Relaxed structures from a DFT study of the intrinsic stacking fault on (1 1 1) with displacement vector 1/6[1 1 -2] in fcc Rh

They can include metastable forms and reference structures, such as a clean host or a free molecule. Learned potentials proposed many of the starting structures, and made any amorphous part.

The faulted cell (Rh18), relaxed in r2SCAN:
{"group": "C2", "cell": {"a": 4.655, "b": 2.687, "c": 39.538, "beta": 92.25}, "sites": [["Rh", "4c", 0.0463, 0.7502, 0.1389], ["Rh", "4c", 0.0463, 0.2503, 0.6389], ["Rh", "4c", 0.1019, 0.7504, 0.3056], ["Rh", "4c", 0.1019, 0.2501, 0.8056], ["Rh", "4c", 0.1574, 0.7505, 0.472], ["Rh", "4c", 0.1574, 0.25, 0.972], ["Rh", "4c", 0.1945, 0.2501, 0.0835], ["Rh", "4c", 0.1945, 0.7503, 0.5835], ["Rh", "4c", 0.25, 0.2502, 0.25]]}
